Relaxed crystal structures

In3AlF6 (Immm), relaxed in r2SCAN:
{"group": "Immm", "cell": {"a": 5.544, "b": 7.145, "c": 8.963}, "sites": [["In", "2a", 0, 0, 0], ["In", "4j", 0.5, 0, 0.2895], ["Al", "2c", 0.5, 0.5, 0], ["F", "4i", 0, 0, 0.2997], ["F", "8n", 0.2574, 0.3277, 0]]}

GdIn12Al3F24 (Fmmm), relaxed in r2SCAN:
{"group": "Fmmm", "cell": {"a": 11.488, "b": 14.526, "c": 18.398}, "sites": [["Gd", "4a", 0, 0, 0], ["Al", "4b", 0, 0, 0.5], ["Al", "8f", 0.25, 0.25, 0.25], ["In", "8i", 0, 0, 0.2445], ["In", "8e", 0.25, 0.25, 0], ["In", "16n", 0.2748, 0, 0.1048], ["In", "16m", 0, 0.2581, 0.1518], ["F", "8i", 0, 0, 0.12], ["F", "8i", 0, 0, 0.4027], ["F", "16j", 0.25, 0.25, 0.1527], ["F", "16o", 0.1494, 0.095, 0], ["F", "16o", 0.3845, 0.0847, 0], ["F", "32p", 0.1305, 0.1653, 0.2501]]}

GdIn12Al3F24 (Fmmm), relaxed in HSEsol:
{"group": "Fmmm", "cell": {"a": 11.441, "b": 14.481, "c": 18.3}, "sites": [["Gd", "4a", 0, 0, 0], ["Al", "4b", 0, 0, 0.5], ["Al", "8f", 0.25, 0.25, 0.25], ["In", "8i", 0, 0, 0.2437], ["In", "8e", 0.25, 0.25, 0], ["In", "16n", 0.2754, 0, 0.105], ["In", "16m", 0, 0.2621, 0.1519], ["F", "8i", 0, 0, 0.1199], ["F", "8i", 0, 0, 0.4026], ["F", "16j", 0.25, 0.25, 0.1528], ["F", "16o", 0.1485, 0.0952, 0], ["F", "16o", 0.3848, 0.0844, 0], ["F", "32p", 0.1308, 0.1654, 0.2504]]}

In3AlF6 (Immm), relaxed in HSEsol:
{"group": "Immm", "cell": {"a": 5.513, "b": 7.141, "c": 8.918}, "sites": [["In", "2a", 0, 0, 0], ["In", "4j", 0.5, 0, 0.29], ["Al", "2c", 0.5, 0.5, 0], ["F", "4i", 0, 0, 0.2997], ["F", "8n", 0.2575, 0.3284, 0]]}

EuMgIn11Al3F24 (Cmmm), relaxed in HSEsol:
{"group": "Cmmm", "cell": {"a": 11.172, "b": 13.784, "c": 8.86}, "sites": [["Mg", "2a", 0, 0, 0], ["Al", "2b", 0.5, 0, 0], ["Al", "4f", 0.25, 0.25, 0.5], ["Eu", "2d", 0, 0, 0.5], ["In", "2c", 0.5, 0, 0.5], ["In", "4e", 0.25, 0.25, 0], ["In", "8o", 0.2436, 0, 0.2031], ["In", "8n", 0, 0.2621, 0.2765], ["F", "4k", 0, 0, 0.2275], ["F", "4l", 0, 0.5, 0.2022], ["F", "8m", 0.25, 0.25, 0.3003], ["F", "8p", 0.1354, 0.0904, 0], ["F", "8p", 0.3824, 0.0893, 0], ["F", "8q", 0.1374, 0.15, 0.5], ["F", "8q", 0.3772, 0.1694, 0.5]]}

NaGdIn11Al3F24 (Cmmm), relaxed in r2SCAN:
{"group": "Cmmm", "cell": {"a": 11.543, "b": 14.255, "c": 8.875}, "sites": [["Gd", "2a", 0, 0, 0], ["Al", "2b", 0.5, 0, 0], ["Al", "4f", 0.25, 0.25, 0.5], ["Na", "2d", 0, 0, 0.5], ["In", "2c", 0.5, 0, 0.5], ["In", "4e", 0.25, 0.25, 0], ["In", "8o", 0.2696, 0, 0.2157], ["In", "8n", 0, 0.2396, 0.297], ["F", "4k", 0, 0, 0.2499], ["F", "4l", 0, 0.5, 0.2035], ["F", "8m", 0.25, 0.25, 0.2996], ["F", "8p", 0.1511, 0.0942, 0], ["F", "8p", 0.3854, 0.0861, 0], ["F", "8q", 0.1317, 0.1603, 0.5], ["F", "8q", 0.3703, 0.1659, 0.5]]}

NaGdIn11Al3F24 (Cmmm), relaxed in r2SCAN:
{"group": "Cmmm", "cell": {"a": 11.421, "b": 13.516, "c": 8.85}, "sites": [["Al", "2a", 0, 0, 0], ["Na", "2b", 0.5, 0, 0], ["Al", "4f", 0.25, 0.25, 0.5], ["Gd", "2d", 0, 0, 0.5], ["In", "2c", 0.5, 0, 0.5], ["In", "4e", 0.25, 0.25, 0], ["In", "8o", 0.2727, 0, 0.2059], ["In", "8n", 0, 0.2698, 0.2619], ["F", "4k", 0, 0, 0.239], ["F", "4l", 0, 0.5, 0.2336], ["F", "8m", 0.25, 0.25, 0.3021], ["F", "8p", 0.1098, 0.0908, 0], ["F", "8p", 0.3492, 0.094, 0], ["F", "8q", 0.1326, 0.1351, 0.5], ["F", "8q", 0.3774, 0.1741, 0.5]]}
